Relaxed structures: Ru(0001) on PbO(001) (litharge structure)

The metal film is strained to fit the substrate, and the learned potential PET-MAD placed it. DFT then relaxed the substrate's upper half and the film's two nearest planes, with the rest of the film rigid.

The substrate's slab alone (24 O and 24 Pb atoms), relaxed in r2SCAN+rVV10:
48
Lattice="-7.9578 0 0 -3.9789 -11.9366 0 0 0 27.7575" pbc="T T F"
Pb -7.959 -9.946 5.5
Pb -3.98 -9.946 5.5
Pb -7.959 -5.967 5.5
Pb -3.98 -5.967 5.5
Pb -7.959 -1.988 5.5
Pb -3.98 -1.988 5.5
O -7.959 -11.934 6.695
O -3.981 -11.934 6.695
O -9.949 -9.946 6.697
O -5.97 -9.946 6.697
O -7.96 -7.955 6.695
O -3.981 -7.955 6.695
O -5.97 -5.967 6.697
O -1.992 -5.967 6.697
O -7.959 -3.976 6.695
O -3.981 -3.976 6.695
O -5.97 -1.988 6.697
O -1.992 -1.988 6.697
Pb -9.947 -7.958 7.889
Pb -5.968 -7.958 7.889
Pb -5.968 -3.979 7.889
Pb -1.99 -3.979 7.889
Pb -5.968 0 7.889
Pb -1.99 0 7.889
Pb -7.946 -9.954 10.675
Pb -3.967 -9.946 10.675
Pb -7.947 -5.963 10.658
Pb -3.967 -5.962 10.676
Pb -7.947 -1.996 10.656
Pb -3.967 -1.997 10.675
O -7.946 -7.956 11.842
O -7.947 -3.98 11.845
O -5.96 -1.998 11.85
O -7.946 -0.006 11.843
O -5.957 -9.951 11.87
O -9.935 -9.95 11.871
O -3.967 -7.955 11.868
O -9.933 -5.96 11.854
O -5.96 -5.962 11.853
O -3.968 -3.979 11.882
O -1.975 -1.998 11.851
O -3.967 -0.007 11.87
Pb -9.929 -7.952 13.046
Pb -5.963 -7.952 13.045
Pb -5.963 -0.012 13.046
Pb -1.971 -0.011 13.047
Pb -5.966 -3.979 13.051
Pb -1.969 -3.979 13.054

The substrate's slab alone (24 O and 24 Pb atoms), relaxed in r2SCAN+rVV10:
48
Lattice="-7.9578 0 0 -3.9789 -11.9366 0 0 0 27.7575" pbc="T T F"
Pb -7.959 -9.946 5.5
Pb -3.98 -9.946 5.5
Pb -7.959 -5.967 5.5
Pb -3.98 -5.967 5.5
Pb -7.959 -1.988 5.5
Pb -3.98 -1.988 5.5
O -7.959 -11.934 6.695
O -3.981 -11.934 6.695
O -9.949 -9.946 6.697
O -5.97 -9.946 6.697
O -7.96 -7.955 6.695
O -3.981 -7.955 6.695
O -5.97 -5.967 6.697
O -1.992 -5.967 6.697
O -7.959 -3.976 6.695
O -3.981 -3.976 6.695
O -5.97 -1.988 6.697
O -1.992 -1.988 6.697
Pb -9.947 -7.958 7.889
Pb -5.968 -7.958 7.889
Pb -5.968 -3.979 7.889
Pb -1.99 -3.979 7.889
Pb -5.968 0 7.889
Pb -1.99 0 7.889
Pb -7.961 -9.949 10.548
Pb -3.982 -9.949 10.548
Pb -7.961 -5.97 10.548
Pb -3.982 -5.97 10.548
Pb -7.961 -1.991 10.548
Pb -3.982 -1.991 10.548
O -9.95 -9.949 11.736
O -5.972 -9.949 11.736
O -7.961 -7.96 11.736
O -3.982 -7.96 11.736
O -5.972 -5.97 11.736
O -1.993 -5.97 11.736
O -7.961 -3.981 11.736
O -3.982 -3.981 11.736
O -5.972 -1.991 11.736
O -1.993 -1.991 11.736
O -3.982 -0.002 11.736
O -0.003 -0.002 11.736
Pb -9.95 -7.96 12.925
Pb -5.972 -7.96 12.925
Pb -5.972 -3.981 12.925
Pb -1.993 -3.981 12.925
Pb -5.972 -0.002 12.925
Pb -1.993 -0.002 12.925

The strained film alone (60 Ru atoms), relaxed in r2SCAN+rVV10:
60
Lattice="-7.9578 0 0 -3.9789 -11.9366 0 0 0 27.7575" pbc="T T F"
Ru -9.162 -11.169 15.245
Ru -6.51 -11.169 15.245
Ru -3.857 -11.169 15.245
Ru -10.489 -8.782 15.245
Ru -7.836 -8.782 15.245
Ru -5.183 -8.782 15.245
Ru -9.162 -6.395 15.245
Ru -6.51 -6.395 15.245
Ru -3.857 -6.395 15.245
Ru -7.836 -4.007 15.245
Ru -5.183 -4.007 15.245
Ru -2.531 -4.007 15.245
Ru -6.51 -1.62 15.245
Ru -3.857 -1.62 15.245
Ru -1.205 -1.62 15.245
Ru -10.488 -10.352 17.29
Ru -7.835 -10.352 17.29
Ru -5.183 -10.352 17.29
Ru -9.162 -7.964 17.29
Ru -6.509 -7.964 17.29
Ru -3.857 -7.964 17.29
Ru -7.835 -5.577 17.29
Ru -5.183 -5.577 17.29
Ru -2.53 -5.577 17.29
Ru -6.509 -3.19 17.29
Ru -3.857 -3.19 17.29
Ru -1.204 -3.19 17.29
Ru -7.835 -0.802 17.29
Ru -5.183 -0.802 17.29
Ru -2.53 -0.802 17.29
Ru -9.156 -11.174 19.412
Ru -6.503 -11.174 19.412
Ru -3.851 -11.174 19.412
Ru -10.482 -8.786 19.412
Ru -7.83 -8.786 19.412
Ru -5.177 -8.786 19.412
Ru -9.156 -6.399 19.412
Ru -6.503 -6.399 19.412
Ru -3.851 -6.399 19.412
Ru -7.83 -4.012 19.412
Ru -5.177 -4.012 19.412
Ru -2.524 -4.012 19.412
Ru -6.503 -1.624 19.412
Ru -3.851 -1.624 19.412
Ru -1.198 -1.624 19.412
Ru -10.482 -10.378 21.54
Ru -7.83 -10.378 21.54
Ru -5.177 -10.378 21.54
Ru -9.156 -7.991 21.54
Ru -6.503 -7.991 21.54
Ru -3.851 -7.991 21.54
Ru -7.83 -5.603 21.54
Ru -5.177 -5.603 21.54
Ru -2.524 -5.603 21.54
Ru -6.503 -3.216 21.54
Ru -3.851 -3.216 21.54
Ru -1.198 -3.216 21.54
Ru -7.83 -0.829 21.54
Ru -5.177 -0.829 21.54
Ru -2.524 -0.829 21.54
